Relaxed surfaces of Ag2HgGeSe4 (I-42m)

Miller indices refer to the conventional cell with roughly a = 6.0 Å, c = 12.2 Å. A slab's termination, or an adsorbate's site, needn't be the most stable one. Unless it was free, the lattice is the bulk crystal's, which may come from another functional.

A (001) slab (6 Ag, 3 Ge, 3 Hg and 12 Se atoms), relaxed in r2SCAN+rVV10:
24
Lattice="5.8862 0 0 0 5.8862 0 0 0 32.496" pbc="T T F"
Ag 0 2.943 8.493
Se 1.535 1.052 8.735
Se 4.351 4.834 8.735
Hg 2.943 2.943 10.12
Ge 0 0 10.246
Se 4.622 1.434 11.673
Se 1.264 4.452 11.673
Ag 2.943 0 13.025
Ag 0 2.943 13.445
Se 1.672 1.542 14.799
Se 4.214 4.344 14.799
Hg 0 0 16.248
Ge 2.943 2.943 16.248
Se 4.214 1.542 17.697
Se 1.672 4.344 17.697
Ag 0 2.943 19.051
Ag 2.943 0 19.471
Se 1.264 1.434 20.823
Se 4.622 4.452 20.823
Ge 0 0 22.25
Hg 2.943 2.943 22.376
Se 4.351 1.052 23.761
Se 1.535 4.834 23.761
Ag 0 2.943 24.003

A (001) slab (6 Ag, 3 Ge, 3 Hg and 12 Se atoms), relaxed in r2SCAN+rVV10 with the first 12 atoms held:
24
Lattice="5.8862 0 0 0 5.8862 0 0 0 31.0493" pbc="T T F"
Se 1.606 1.606 11.785
Se 4.281 4.281 11.785
Hg 0 0 13.232
Ge 2.943 2.943 13.232
Se 4.281 1.606 14.679
Se 1.606 4.281 14.679
Ag 2.943 0 16.248
Ag 0 2.943 16.248
Se 1.338 1.338 17.817
Se 4.549 4.549 17.817
Ge 0 0 19.264
Hg 2.943 2.943 19.264
Ge 0 0 6.953
Hg 2.943 2.943 7.772
Se 4.731 1.155 8.679
Se 1.155 4.731 8.679
Ag 2.943 0 10.24
Ag 0 2.943 10.24
Se 4.561 1.326 20.706
Se 1.326 4.561 20.706
Ag 2.943 0 22.358
Ag 0 2.943 22.358
Se 2.117 2.117 23.604
Se 3.769 3.769 23.604

A (101) slab (12 Ag, 6 Ge, 6 Hg and 24 Se atoms), relaxed in r2SCAN+rVV10 with the first 22 atoms held:
48
Lattice="7.3286 0 0 -2.601 10.7813 0 0 0 30.2702" pbc="T T F"
Se 1.191 4.152 11.682
Se 3.555 9.543 11.682
Hg 4.965 1.037 12.49
Hg 0 6.427 12.49
Se 2.485 0.371 13.299
Se 4.848 5.762 13.299
Ag 1.3 2.643 13.813
Ag 3.664 8.034 13.813
Se 6.156 2.268 14.567
Se 1.191 7.658 14.567
Ge 4.965 4.25 15.135
Ge 0 9.641 15.135
Se 2.7 3.783 15.703
Se 5.064 9.174 15.703
Ag 6.265 0.466 16.458
Ag 1.3 5.857 16.458
Se -1.173 5.188 16.972
Se 1.191 10.579 16.972
Hg 2.601 2.073 17.78
Hg 4.965 7.464 17.78
Se 0.121 1.408 18.589
Se 2.485 6.798 18.589
Se -0.177 4.698 7.9
Se 2.067 9.781 7.873
Hg 6.796 0.157 8.37
Se 3.308 6.568 8.993
Ag 4.016 1.146 9.077
Se 1.367 1.504 9.173
Ag -1.494 6.472 9.214
Ge -0.03 3.459 9.771
Ge 2.298 8.433 9.922
Se -0.01 8.206 10.493
Se 5.07 2.874 10.556
Ag 3.616 5.085 11.063
Ag -1.355 10.431 11.059
Ag -0.682 3.882 19.218
Ag 1.42 9.144 19.21
Se 4.008 3.364 19.677
Se -1.152 8.727 19.757
Ge 2.629 5.197 20.362
Ge -2.281 10.752 20.493
Ag -1.128 6.454 20.991
Se 2.661 10.562 21.057
Ag 3.037 1.695 21.242
Se 0.591 4.616 21.324
Hg 3.153 8.274 21.839
Se 3.906 5.97 22.269
Se 1.293 0.498 22.494

A (103) slab (8 Ag, 4 Ge, 4 Hg and 16 Se atoms), relaxed in r2SCAN+rVV10 with the first 12 atoms held:
32
Lattice="5.8862 0 0 -2.9431 10.693 0 0 0 27.2916" pbc="T T F"
Se 1.338 5.323 11.4
Ag 0 7.534 11.791
Se 1.606 9.524 12.332
Hg 2.943 0.973 12.621
Se 4.549 3.114 12.91
Ag 2.943 5.104 13.451
Se -1.606 7.315 13.841
Ge 2.943 9.235 14.281
Se 1.338 0.463 14.721
Ag 0 2.674 15.111
Se 1.606 4.664 15.652
Hg 0 6.805 15.941
Se 1.371 6.482 7.385
Se 1.201 10.32 7.687
Ge 0.423 8.284 8.384
Se 4.776 3.714 8.884
Ag 3.342 1.581 9.16
Hg 3.005 5.577 9.255
Se -1.473 8.095 9.691
Ag 2.549 10.069 9.89
Se 1.22 1.4 10.578
Ge -0.002 3.422 10.958
Se 1.448 9.072 16.138
Ag 2.548 0.24 17.081
Se 4.194 2.443 17.091
Ge 2.975 4.454 17.613
Se 4.054 6.577 17.948
Ag 3.187 9.311 17.926
Hg 0.291 1.832 18.66
Ag 0.068 5.489 19.049
Se -1.273 10.58 19.503
Se 1.897 3.983 19.65

A (102) slab (10 Ag, 5 Ge, 5 Hg and 20 Se atoms), relaxed in r2SCAN+rVV10:
40
Lattice="5.8862 0 0 0 16.8561 0 0 0 23.1029" pbc="T T F"
Se 4.379 8.562 6.734
Se 4.138 0.02 6.952
Se 4.5 13.123 7.309
Se 4.545 4.448 7.515
Ag 3.659 10.73 7.829
Ag 3.341 2.233 8.015
Hg 3.049 6.848 7.994
Ge 3.357 15.013 8.017
Ag 5.538 8.669 9.014
Ag 5.419 0.202 9.21
Se 1.465 15.044 9.329
Se 1.161 2.321 9.423
Ge 5.786 4.359 9.468
Se 1.658 10.492 9.544
Hg 0.06 12.561 9.53
Se 1.099 6.435 9.655
Se 4.331 8.754 11.434
Se 4.424 4.433 11.46
Ag 2.895 14.792 11.54
Se 4.424 0.09 11.643
Hg 2.806 2.262 11.551
Ag 2.895 6.587 11.562
Ge 2.936 10.69 11.551
Se 4.331 12.625 11.669
Se 1.099 14.945 13.447
Ge 5.786 0.164 13.635
Hg 0.06 8.818 13.573
Se 1.658 10.887 13.559
Se 1.161 2.202 13.68
Se 1.465 6.335 13.774
Ag 5.419 4.321 13.893
Ag 5.538 12.71 14.089
Ag 3.341 2.29 15.088
Ge 3.357 6.367 15.086
Hg 3.049 14.532 15.109
Ag 3.659 10.649 15.274
Se 4.545 0.075 15.588
Se 4.5 8.256 15.794
Se 4.138 4.503 16.151
Se 4.379 12.817 16.369
